Relaxed structures: In0.0625Al0.1875Ga0.75N/In0.1875Ga0.8125N on GaN(0001)

Each layer is strained to the substrate's lattice, and an alloy is one quasirandom cell.

A superlattice of the two layers (Al5Ga35In8N48), relaxed in r2SCAN:
96
Lattice="6.364 0 0 -3.182 5.5114 0 0 0 31.6107" pbc="T T T"
N 1.726 0.869 0.633
N 4.643 0.869 0.638
N 0.003 3.808 0.568
N 3.183 3.633 0.826
In 0.004 1.848 1.291
Al 3.183 1.809 1.333
Ga -1.568 4.599 1.351
Ga 1.572 4.598 1.356
N 3.181 1.859 3.239
N -1.612 4.571 3.297
N 1.614 4.568 3.307
N 0.004 1.838 3.407
Ga 1.609 0.908 3.945
Ga 4.757 0.912 3.934
Al 3.186 3.66 3.882
Ga -0.002 3.684 3.968
N 3.221 3.688 5.782
N 1.598 0.873 5.884
N 4.767 0.913 5.864
N -0.034 3.696 5.902
Ga 0.001 1.829 6.494
Ga 3.181 1.849 6.472
Al -1.606 4.584 6.469
Ga 1.61 4.582 6.472
N -0.003 1.829 8.446
N 3.178 1.847 8.4
N -1.613 4.586 8.351
N 1.605 4.586 8.406
Ga 1.608 0.899 9.038
Ga 4.749 0.908 9.047
Ga -0.011 3.696 9.012
Ga 3.185 3.67 9.064
N -0.006 3.793 10.932
N 1.721 0.883 10.972
N 4.639 0.887 10.979
N 3.181 3.632 11.017
Al 3.179 1.834 11.645
Ga -1.591 4.594 11.642
Ga 1.584 4.593 11.636
In 0 1.844 11.656
N 3.179 1.89 13.56
N -1.627 4.57 13.594
N 1.621 4.57 13.591
N -0.002 1.854 13.76
Ga 1.608 0.905 14.239
Ga 4.751 0.904 14.236
Al 3.179 3.688 14.226
Ga -0.002 3.713 14.276
N 1.599 0.815 16.137
N 4.763 0.815 16.136
N 3.18 3.782 16.137
N -0.001 3.778 16.208
Ga -1.588 4.604 16.878
Ga 1.585 4.604 16.878
In -0.002 1.831 16.961
In 3.181 1.847 16.955
N -1.503 4.652 18.846
N 1.502 4.652 18.846
N 3.182 1.736 19.056
N 0 1.833 19.1
Ga 0 3.706 19.607
Ga 1.597 0.892 19.673
Ga 4.767 0.892 19.673
In 3.181 3.715 19.67
N 1.594 0.899 21.628
N 4.772 0.899 21.629
N 0.001 3.685 21.578
N 3.183 3.673 21.773
Ga 0.001 1.843 22.242
Ga 3.183 1.817 22.301
Ga -1.571 4.587 22.305
Ga 1.572 4.587 22.305
N 0.001 1.85 24.2
N 3.183 1.837 24.249
N -1.578 4.585 24.233
N 1.581 4.585 24.233
Ga 1.582 0.91 24.846
Ga 4.785 0.91 24.846
Ga 0.002 3.676 24.889
Ga 3.183 3.69 24.87
N 1.571 0.825 26.751
N 4.796 0.825 26.75
N 0.002 3.76 26.829
N 3.184 3.786 26.825
Ga -1.58 4.61 27.5
Ga 1.584 4.611 27.5
In 0.001 1.834 27.645
In 3.184 1.831 27.551
N -1.506 4.657 29.467
N 1.51 4.658 29.467
N 3.185 1.752 29.653
N 0.002 1.836 29.787
Ga 0.002 3.735 30.232
Ga 1.627 0.888 30.302
Ga 4.742 0.888 30.305
In 3.183 3.718 30.312

A superlattice of the two layers (Al5Ga38In5N48), relaxed in r2SCAN:
96
Lattice="6.364 0 0 -3.182 5.5114 0 0 0 31.6107" pbc="T T T"
N 0.006 1.838 0.631
N 3.183 1.866 0.683
N -1.612 4.571 0.686
N 1.619 4.569 0.696
Ga 1.591 0.915 1.307
Ga 4.781 0.919 1.299
Ga 0 3.666 1.319
Al 3.189 3.67 1.288
N 4.783 0.92 3.244
N 3.223 3.693 3.189
N 1.591 0.879 3.263
N -0.031 3.687 3.273
Ga 0.006 1.833 3.905
Ga 3.185 1.849 3.862
Al -1.599 4.586 3.862
Ga 1.608 4.585 3.866
N 3.184 1.848 5.806
N -1.603 4.588 5.759
N 1.605 4.588 5.815
N 0.002 1.833 5.865
Ga -0.005 3.7 6.445
Ga 1.615 0.901 6.457
Ga 4.752 0.908 6.468
Ga 3.19 3.673 6.482
N 1.725 0.882 8.401
N 4.642 0.886 8.412
N -0.002 3.794 8.377
N 3.184 3.634 8.455
In 0.004 1.839 9.097
Al 3.181 1.832 9.085
Ga -1.588 4.599 9.094
Ga 1.588 4.597 9.092
N 3.178 1.882 11.011
N -1.627 4.577 11.065
N 1.623 4.573 11.07
N 0.001 1.842 11.206
Ga 1.609 0.915 11.728
Ga 4.752 0.918 11.716
Ga -0.005 3.694 11.739
Al 3.183 3.671 11.696
N 3.216 3.693 13.62
N 1.593 0.88 13.676
N 4.766 0.92 13.657
N -0.036 3.698 13.684
Ga -0.002 1.837 14.302
Ga 3.178 1.831 14.294
Al -1.587 4.599 14.28
Ga 1.584 4.598 14.288
N 3.178 1.736 16.227
N -1.509 4.645 16.16
N 1.501 4.645 16.222
N -0.004 1.835 16.279
Ga 1.594 0.905 16.916
Ga 4.763 0.915 16.928
Ga -0.012 3.687 16.907
In 3.188 3.679 16.969
N 1.591 0.912 18.899
N 4.765 0.916 18.906
N -0.007 3.678 18.884
N 3.18 3.672 19.076
Ga -0.003 1.841 19.551
Ga 3.177 1.819 19.608
Ga -1.576 4.597 19.601
Ga 1.568 4.596 19.595
N -0.001 1.847 21.521
N -1.584 4.59 21.545
N 1.579 4.589 21.541
N 3.179 1.838 21.566
Ga 1.581 0.91 22.178
Ga 4.779 0.91 22.175
Ga -0.002 3.681 22.206
Ga 3.179 3.691 22.197
N 1.576 0.823 24.093
N 4.787 0.823 24.09
N 0 3.763 24.159
N 3.182 3.78 24.175
In 3.182 1.824 24.927
Ga -1.578 4.609 24.854
Ga 1.578 4.61 24.854
In -0.001 1.836 24.978
N -1.496 4.657 26.842
N 1.499 4.658 26.842
N 3.184 1.737 27.048
N 0.001 1.837 27.12
Ga 0.002 3.714 27.628
Ga 1.604 0.893 27.686
Ga 4.764 0.893 27.688
In 3.183 3.718 27.67
N 0.003 3.688 29.619
N 1.598 0.897 29.653
N 4.772 0.897 29.658
N 3.184 3.674 29.789
Ga 0.004 1.838 30.274
Ga 3.184 1.816 30.334
Ga -1.573 4.59 30.349
Ga 1.579 4.588 30.355
